Relaxed structures from a DFT study of Co on Ge's site at the 90° Shockley partial in Ge (Fd-3m)

They can include metastable forms and reference structures, such as a clean host or a free molecule. Learned potentials proposed many of the starting structures, and made any amorphous part.

The defect in the dipole's cell (CoGe575, charge -2, net moment 3 μB), relaxed in r2SCAN:
576
Lattice="19.6782 -19.7375 0.0104 21.9969 19.7375 -0.0297 0 0 16.0607" pbc="T T T"
Ge 20.503 -16.855 0.015
Ge 22.784 -16.016 0.013
Ge 15.734 -13.567 0.012
Ge 22.697 -13.557 0.009
Ge 18.052 -12.737 0.014
Ge 24.975 -12.688 0.007
Ge 11.008 -10.298 0.016
Ge 18.023 -10.269 0.01
Ge 24.953 -10.245 0.002
Ge 20.345 -9.449 0.008
Ge 20.379 -6.986 0.009
Ge 15.734 -6.159 0.002
Ge 22.703 -6.163 0.002
Ge 29.588 -6.181 0.009
Ge 8.611 -6.144 0.008
Ge 15.838 -3.689 0.002
Ge 22.811 -3.702 0.009
Ge 29.589 -3.731 0.025
Ge 3.827 -2.877 0.019
Ge 18.212 -2.881 0
Ge 18.527 -0.428 0.008
Ge 1.125 0.415 0.031
Ge 35.52 2.815 0.003
Ge 7.673 2.92 -0.006
Ge 21.156 2.868 -0.001
Ge 14.359 3.019 0.015
Ge 30.616 3.585 0.039
Ge 23.505 3.698 -0.004
Ge 37.822 3.704 -0.004
Ge 16.662 3.766 0.002
Ge 30.649 6.086 0.013
Ge 16.719 6.202 0.004
Ge 23.61 6.161 -0.003
Ge 32.997 6.934 -0.012
Ge 19.026 7.007 -0.003
Ge 25.953 6.973 -0.002
Ge 25.981 9.443 -0.005
Ge 19.043 9.456 -0.001
Ge 14.453 10.26 0.022
Ge 21.348 10.282 -0.009
Ge 28.314 10.259 0.008
Ge 14.42 12.694 0.047
Ge 21.31 12.74 -0.011
Ge 28.288 12.738 -0.006
Ge 16.711 13.508 -0.017
Ge 23.615 13.566 -0.013
Ge 23.52 16.026 -0.015
Ge 18.892 16.833 -0.014
Ge 31.914 -2.997 0.15
Ge 3.492 -0.412 0.081
Ge 7.95 0.451 0.071
Ge 13.927 0.641 0.274
Ge 32.476 -0.653 0.678
Ge 11.606 0.649 1.303
Ge 34.786 -0.634 1.723
Ge 11.044 3.002 1.84
Ge 12.197 -6.083 1.943
Ge 12.234 -3.577 1.872
Ge 28.799 -0.449 1.946
Ge 24.346 0.401 1.93
Ge 8.718 7.073 1.937
Ge 17.044 -16.855 2.022
Ge 19.338 -16.014 2.024
Ge 19.235 -13.556 2.018
Ge 26.126 -13.523 1.999
Ge 14.502 -12.797 2.018
Ge 21.538 -12.729 2.015
Ge 14.502 -10.299 2.011
Ge 21.507 -10.271 2.012
Ge 28.378 -10.242 1.98
Ge 16.841 -9.463 2.02
Ge 30.693 -9.491 2.002
Ge 9.837 -9.438 2.025
Ge 23.81 -9.434 2.012
Ge 30.677 -7.072 2.005
Ge 16.877 -6.983 2.022
Ge 23.84 -6.982 2.01
Ge 9.844 -6.927 2.011
Ge 19.222 -6.17 2.018
Ge 26.152 -6.166 1.998
Ge 5.034 -3.687 2.032
Ge 19.328 -3.701 2.023
Ge 26.24 -3.711 2.004
Ge 35.219 -3.023 2.009
Ge 21.677 -2.878 2.01
Ge 7.355 -2.825 2.041
Ge 14.678 -2.817 1.986
Ge 21.972 -0.422 1.989
Ge 17.495 0.423 2.037
Ge 39.364 0.417 1.987
Ge 4.264 2.888 2.014
Ge 17.721 2.88 2.013
Ge 24.66 2.856 1.993
Ge 34.166 3.526 2
Ge 27.053 3.649 1.988
Ge 20.044 3.705 2.008
Ge 6.509 3.772 1.98
Ge 13.274 3.897 1.997
Ge 34.158 6.049 1.992
Ge 27.126 6.129 1.997
Ge 20.146 6.162 2.004
Ge 13.298 6.303 2.011
Ge 29.489 6.92 2.036
Ge 15.608 7.037 2.013
Ge 22.466 6.995 2.002
Ge 29.506 9.425 2.014
Ge 15.607 9.465 2.024
Ge 22.498 9.457 2.002
Ge 17.901 10.282 2.007
Ge 24.819 10.283 1.999
Ge 17.859 12.726 2.004
Ge 24.792 12.75 1.998
Ge 20.147 13.556 1.999
Ge 27.114 13.582 2.001
Ge 20.05 16.007 1.991
Ge 22.329 16.847 1.992
Ge 22.014 19.31 2.002
Ge 32.966 -6.28 2.101
Ge 28.556 -2.913 2.05
Ge 15.181 -0.386 2.083
Ge 4.668 0.436 2.087
Ge 31.705 2.756 2.112
Ge 32.951 -3.855 2.161
Ge 7.083 -0.354 2.196
Ge 31.097 0.347 2.413
Ge 11.743 -0.357 3.607
Ge 35.753 0.346 3.828
Ge 11.132 -2.765 3.909
Ge 38.17 -0.439 3.936
Ge 27.665 0.38 3.929
Ge 9.888 3.857 3.862
Ge 9.873 6.28 3.921
Ge 20.513 -16.849 4.031
Ge 22.791 -16.007 4.032
Ge 15.726 -13.586 4.021
Ge 22.692 -13.556 4.024
Ge 18.047 -12.751 4.024
Ge 24.98 -12.723 4.017
Ge 11.005 -10.306 4.027
Ge 18.023 -10.283 4.021
Ge 24.943 -10.279 4.016
Ge 20.345 -9.459 4.02
Ge 27.236 -9.459 3.999
Ge 13.333 -9.43 4.009
Ge 20.381 -6.996 4.019
Ge 27.235 -7.031 4.011
Ge 13.351 -6.925 3.985
Ge 29.548 -6.305 4.016
Ge 22.702 -6.165 4.018
Ge 8.682 -6.054 4.03
Ge 15.713 -6.131 4.027
Ge 29.568 -3.899 4.03
Ge 36.331 -3.772 4.043
Ge 22.804 -3.707 4.014
Ge 15.787 -3.648 4.034
Ge 8.671 -3.532 4.022
Ge 3.8 -2.887 4.029
Ge 18.18 -2.864 4.029
Ge 25.128 -2.888 4.009
Ge 3.475 -0.422 4.036
Ge 25.35 -0.429 3.982
Ge 1.147 0.425 4.011
Ge 20.877 0.414 4.032
Ge 28.158 2.812 4.034
Ge 35.484 2.819 3.98
Ge 14.297 2.905 3.98
Ge 21.168 2.87 4.013
Ge 7.622 3.018 4.014
Ge 16.609 3.711 4.017
Ge 23.517 3.698 4.001
Ge 37.805 3.682 3.989
Ge 16.698 6.165 4.019
Ge 23.622 6.167 4.004
Ge 32.995 6.921 4.011
Ge 19.009 6.983 4.011
Ge 25.965 6.988 3.998
Ge 12.161 7.074 4.015
Ge 19.034 9.435 4.01
Ge 12.15 9.493 4.023
Ge 25.999 9.466 4.002
Ge 14.464 10.247 4.041
Ge 21.338 10.271 4.01
Ge 28.339 10.297 4.012
Ge 21.302 12.728 4.007
Ge 28.337 12.794 4.003
Ge 16.714 13.522 4.024
Ge 23.605 13.554 4.004
Ge 23.503 16.012 3.998
Ge 18.898 16.845 3.998
Ge 18.504 -0.411 4.085
Ge 14.039 0.444 4.062
Ge 30.605 3.57 4.148
Ge 30.641 6.076 4.079
Ge 14.442 12.67 4.076
Ge 31.799 -3.009 4.187
Ge 8.05 0.629 4.3
Ge 31.23 -0.655 4.719
Ge 10.36 0.641 5.341
Ge 28.909 -0.646 5.744
Ge 39.346 0.408 5.943
Ge 10.923 2.982 5.87
Ge 17.015 -16.865 6.033
Ge 19.318 -16.028 6.036
Ge 19.224 -13.567 6.035
Ge 26.124 -13.507 6.04
Ge 14.55 -12.745 6.028
Ge 21.529 -12.74 6.033
Ge 14.527 -10.265 6.014
Ge 21.496 -10.282 6.031
Ge 28.385 -10.252 6.004
Ge 23.8 -9.453 6.024
Ge 30.686 -9.455 6.04
Ge 9.837 -9.444 6.037
Ge 16.86 -9.448 6.026
Ge 16.893 -6.978 6.022
Ge 23.823 -7.004 6.027
Ge 9.844 -6.938 6.033
Ge 19.235 -6.167 6.026
Ge 26.13 -6.2 6.025
Ge 12.192 -6.091 6.01
Ge 26.186 -3.762 6.024
Ge 5.014 -3.709 6.027
Ge 19.343 -3.705 6.021
Ge 12.221 -3.587 5.985
Ge 28.493 -3.027 6.009
Ge 21.69 -2.876 6.023
Ge 35.166 -2.926 6.029
Ge 7.316 -2.822 6.018
Ge 34.885 -0.457 5.953
Ge 21.99 -0.423 6.032
Ge 24.325 0.419 6.014
Ge 4.271 2.901 6.028
Ge 17.707 2.873 6.028
Ge 24.637 2.874 6.019
Ge 13.235 3.741 5.996
Ge 20.04 3.697 6.019
Ge 27.007 3.695 6.017
Ge 34.309 3.658 6.026
Ge 6.521 3.796 6.042
Ge 34.228 6.136 6.014
Ge 13.267 6.186 6.005
Ge 20.143 6.159 6.019
Ge 27.108 6.162 6.016
Ge 15.574 6.991 6.028
Ge 22.468 6.983 6.015
Ge 8.733 7.053 5.957
Ge 15.59 9.431 6.046
Ge 22.497 9.446 6.015
Ge 29.496 9.452 6.028
Ge 17.893 10.248 6.019
Ge 24.819 10.268 6.014
Ge 17.864 12.69 6.018
Ge 24.786 12.735 6.01
Ge 20.144 13.556 6.013
Ge 27.105 13.562 6.01
Ge 20.059 16.015 6.008
Ge 22.339 16.852 6.006
Ge 22.035 19.319 5.982
Ge 30.671 -7.033 6.057
Ge 32.973 -6.265 6.09
Ge 14.634 -2.816 6.069
Ge 6.803 -0.384 6.129
Ge 4.5 0.433 6.068
Ge 17.325 0.428 6.095
Ge 31.986 2.79 6.138
Ge 29.464 6.964 6.051
Ge 32.946 -3.843 6.154
Ge 14.897 -0.347 6.203
Ge 32.604 0.374 6.442
Ge 10.229 -0.389 7.62
Ge 27.952 0.355 7.844
Ge 10.85 -2.802 7.916
Ge 36.03 0.375 7.929
Ge 9.89 3.844 7.911
Ge 20.503 -16.855 8.046
Ge 22.785 -16.015 8.044
Ge 15.734 -13.567 8.043
Ge 22.697 -13.557 8.041
Ge 18.052 -12.737 8.044
Ge 24.975 -12.688 8.038
Ge 11.008 -10.298 8.046
Ge 18.023 -10.269 8.04
Ge 24.954 -10.245 8.036
Ge 13.345 -9.454 8.025
Ge 20.345 -9.448 8.039
Ge 27.254 -9.421 8.013
Ge 13.379 -6.965 8.001
Ge 20.381 -6.985 8.038
Ge 27.278 -6.979 8.037
Ge 15.734 -6.159 8.033
Ge 22.706 -6.161 8.038
Ge 8.611 -6.144 8.039
Ge 36.323 -3.796 8.011
Ge 8.527 -3.667 8.027
Ge 15.839 -3.689 8.034
Ge 22.813 -3.699 8.032
Ge 18.213 -2.881 8.033
Ge 25.148 -2.884 8.038
Ge 18.527 -0.427 8.039
Ge 25.53 -0.437 7.954
Ge 38.336 -0.437 7.986
Ge 20.863 0.414 8.021
Ge 28.208 2.818 7.977
Ge 35.521 2.814 8.035
Ge 7.673 2.919 8.025
Ge 21.157 2.868 8.031
Ge 14.359 3.019 8.047
Ge 23.505 3.698 8.031
Ge 37.822 3.703 8.026
Ge 16.662 3.766 8.033
Ge 30.649 6.086 8.042
Ge 16.72 6.202 8.037
Ge 23.61 6.161 8.028
Ge 9.865 6.265 7.966
Ge 32.997 6.934 8.02
Ge 12.165 7.038 8.006
Ge 19.026 7.007 8.028
Ge 25.953 6.973 8.031
Ge 25.98 9.443 8.028
Ge 12.155 9.458 8.019
Ge 19.043 9.456 8.032
Ge 21.348 10.282 8.023
Ge 28.314 10.26 8.039
Ge 21.31 12.74 8.021
Ge 28.288 12.738 8.025
Ge 16.711 13.507 8.014
Ge 23.615 13.566 8.019
Ge 23.52 16.026 8.017
Ge 18.893 16.833 8.011
Ge 29.586 -6.173 8.066
Ge 29.584 -3.721 8.076
Ge 3.826 -2.877 8.05
Ge 3.492 -0.413 8.112
Ge 1.125 0.415 8.062
Ge 7.95 0.451 8.101
Ge 30.622 3.584 8.07
Ge 14.454 10.259 8.052
Ge 14.42 12.691 8.095
Ge 31.914 -3.005 8.202
Ge 13.927 0.641 8.305
Ge 32.469 -0.656 8.721
Ge 11.606 0.65 9.334
Ge 34.783 -0.641 9.755
Ge 12.235 -3.576 9.904
Ge 11.043 3.003 9.871
Ge 19.235 -13.557 10.048
Ge 26.125 -13.524 10.03
Ge 14.503 -12.795 10.049
Ge 21.537 -12.729 10.046
Ge 14.504 -10.298 10.041
Ge 21.509 -10.271 10.042
Ge 28.38 -10.243 10.017
Ge 30.69 -9.479 10.029
Ge 23.811 -9.432 10.045
Ge 23.853 -6.979 10.043
Ge 9.844 -6.928 10.042
Ge 19.226 -6.169 10.049
Ge 26.159 -6.152 10.05
Ge 12.198 -6.082 9.973
Ge 26.299 -3.697 10.031
Ge 35.208 -3.032 10.033
Ge 21.692 -2.88 10.043
Ge 14.681 -2.817 10.018
Ge 28.803 -0.481 9.958
Ge 21.979 -0.424 10.019
Ge 24.355 0.397 9.97
Ge 39.361 0.417 10.018
Ge 4.263 2.887 10.045
Ge 17.722 2.88 10.045
Ge 24.665 2.852 10.024
Ge 34.165 3.527 10.03
Ge 27.061 3.636 10.022
Ge 20.045 3.704 10.041
Ge 6.508 3.771 10.01
Ge 13.272 3.901 10.027
Ge 34.16 6.049 10.023
Ge 27.129 6.12 10.027
Ge 20.146 6.162 10.036
Ge 13.296 6.306 10.041
Ge 15.607 7.039 10.044
Ge 22.467 6.993 10.034
Ge 8.716 7.074 9.967
Ge 29.506 9.423 10.044
Ge 22.497 9.456 10.034
Ge 17.898 10.283 10.038
Ge 24.819 10.281 10.032
Ge 17.855 12.728 10.038
Ge 24.792 12.748 10.03
Ge 20.144 13.556 10.03
Ge 27.113 13.581 10.032
Ge 20.046 16.007 10.022
Ge 22.325 16.847 10.022
Ge 22.011 19.309 10.032
Ge 17.044 -16.856 10.052
Ge 19.337 -16.015 10.054
Ge 16.843 -9.462 10.05
Ge 9.838 -9.438 10.055
Ge 30.652 -7.062 10.082
Ge 16.88 -6.982 10.053
Ge 32.947 -6.273 10.13
Ge 5.032 -3.687 10.064
Ge 19.339 -3.701 10.052
Ge 7.354 -2.826 10.073
Ge 15.181 -0.385 10.115
Ge 4.667 0.436 10.118
Ge 17.497 0.423 10.069
Ge 31.71 2.746 10.141
Ge 29.491 6.917 10.068
Ge 15.604 9.467 10.058
Ge 32.936 -3.85 10.233
Ge 28.637 -2.945 10.165
Ge 7.083 -0.354 10.226
Ge 31.082 0.343 10.452
Ge 11.742 -0.356 11.638
Ge 11.132 -2.765 11.94
Ge 35.748 0.345 11.858
Ge 9.887 3.858 11.892
Ge 24.974 -12.728 12.047
Ge 24.942 -10.286 12.045
Ge 27.228 -9.456 12.028
Ge 13.334 -9.43 12.039
Ge 20.387 -6.995 12.05
Ge 27.276 -7.033 12.04
Ge 13.353 -6.924 12.016
Ge 22.708 -6.165 12.048
Ge 29.535 -6.149 12.044
Co 29.554 -3.877 12.048
Ge 22.83 -3.707 12.045
Ge 25.161 -2.903 12.038
Ge 25.37 -0.443 12.013
Ge 38.165 -0.44 11.967
Ge 1.144 0.423 12.041
Ge 27.69 0.351 11.958
Ge 35.482 2.818 12.01
Ge 14.295 2.909 12.011
Ge 21.171 2.868 12.044
Ge 7.622 3.018 12.044
Ge 16.608 3.712 12.047
Ge 23.522 3.694 12.032
Ge 37.804 3.682 12.019
Ge 16.697 6.167 12.049
Ge 23.623 6.162 12.035
Ge 9.872 6.282 11.951
Ge 32.996 6.92 12.041
Ge 19.008 6.984 12.042
Ge 25.969 6.978 12.031
Ge 12.159 7.08 12.045
Ge 19.032 9.437 12.04
Ge 26.001 9.458 12.033
Ge 21.336 10.271 12.041
Ge 28.34 10.294 12.042
Ge 21.3 12.729 12.038
Ge 28.336 12.791 12.034
Ge 23.603 13.554 12.035
Ge 23.499 16.012 12.029
Ge 18.891 16.845 12.028
Ge 20.51 -16.853 12.061
Ge 22.788 -16.011 12.062
Ge 15.727 -13.585 12.051
Ge 22.689 -13.562 12.054
Ge 18.047 -12.75 12.054
Ge 11.006 -10.307 12.057
Ge 18.025 -10.282 12.052
Ge 20.347 -9.458 12.05
Ge 8.682 -6.056 12.06
Ge 15.716 -6.13 12.057
Ge 36.323 -3.77 12.071
Ge 15.793 -3.648 12.064
Ge 8.67 -3.533 12.052
Ge 3.796 -2.887 12.06
Ge 18.19 -2.865 12.06
Ge 3.473 -0.422 12.066
Ge 18.508 -0.411 12.116
Ge 14.037 0.447 12.093
Ge 20.883 0.411 12.063
Ge 28.168 2.788 12.069
Ge 30.644 6.07 12.109
Ge 12.144 9.499 12.052
Ge 14.457 10.255 12.072
Ge 14.429 12.678 12.106
Ge 16.703 13.524 12.055
Ge 31.673 -3.079 12.222
Ge 30.609 3.564 12.177
Ge 8.05 0.629 12.33
Ge 31.244 -0.695 12.742
Ge 10.36 0.642 13.371
Ge 28.918 -0.712 13.769
Ge 10.922 2.984 13.9
Ge 14.529 -10.263 14.044
Ge 28.387 -10.252 14.026
Ge 30.649 -7.023 14.037
Ge 26.132 -6.196 14.033
Ge 12.193 -6.091 14.04
Ge 12.222 -3.587 14.015
Ge 28.566 -3.115 13.966
Ge 7.315 -2.823 14.048
Ge 34.88 -0.455 13.984
Ge 24.335 0.412 14.039
Ge 39.344 0.407 13.972
Ge 13.233 3.745 14.027
Ge 20.041 3.696 14.048
Ge 27.111 6.149 14.049
Ge 34.23 6.137 14.044
Ge 13.265 6.191 14.035
Ge 20.143 6.159 14.048
Ge 22.468 6.982 14.044
Ge 8.732 7.054 13.987
Ge 22.496 9.446 14.045
Ge 17.89 10.25 14.049
Ge 24.819 10.266 14.042
Ge 17.86 12.692 14.044
Ge 24.786 12.733 14.039
Ge 20.141 13.556 14.043
Ge 27.105 13.561 14.04
Ge 20.052 16.015 14.039
Ge 22.334 16.851 14.038
Ge 22.033 19.319 14.012
Ge 17.014 -16.866 14.063
Ge 19.316 -16.029 14.067
Ge 19.223 -13.568 14.065
Ge 26.124 -13.508 14.068
Ge 14.551 -12.742 14.058
Ge 21.528 -12.741 14.063
Ge 21.496 -10.284 14.062
Ge 23.799 -9.454 14.051
Ge 9.837 -9.445 14.067
Ge 16.862 -9.446 14.056
Ge 30.683 -9.443 14.069
Ge 16.895 -6.976 14.053
Ge 23.83 -7.006 14.056
Ge 9.844 -6.939 14.063
Ge 32.953 -6.255 14.119
Ge 19.238 -6.166 14.055
Ge 26.234 -3.76 14.059
Ge 5.013 -3.71 14.056
Ge 19.352 -3.705 14.053
Ge 21.703 -2.879 14.051
Ge 35.159 -2.924 14.059
Ge 14.636 -2.816 14.098
Ge 21.998 -0.426 14.063
Ge 4.499 0.433 14.098
Ge 17.326 0.427 14.124
Ge 4.27 2.9 14.058
Ge 17.707 2.873 14.057
Ge 24.643 2.867 14.051
Ge 27.017 3.678 14.05
Ge 34.308 3.66 14.055
Ge 6.52 3.795 14.073
Ge 15.572 6.994 14.058
Ge 29.465 6.96 14.08
Ge 15.587 9.434 14.073
Ge 29.497 9.449 14.058
Ge 32.937 -3.828 14.15
Ge 6.803 -0.384 14.159
Ge 14.898 -0.347 14.232
Ge 31.986 2.792 14.171
Ge 32.594 0.376 14.459
Ge 10.228 -0.389 15.649
Ge 10.85 -2.802 15.945
Ge 27.959 0.331 15.851
Ge 9.89 3.844 15.942
Ge 27.254 -9.422 16.036
Ge 13.379 -6.966 16.031
Ge 27.278 -6.981 16.046
Ge 36.319 -3.794 16.039
Ge 25.146 -2.885 16.046
Ge 25.534 -0.44 15.987
Ge 38.337 -0.437 16.017
Ge 20.863 0.414 16.046
Ge 36.032 0.376 15.954
Ge 28.208 2.803 16.022
Ge 9.865 6.266 15.995
Ge 12.165 7.039 16.04
Ge 12.154 9.46 16.044
Ge 13.345 -9.454 16.055
Ge 8.527 -3.667 16.056
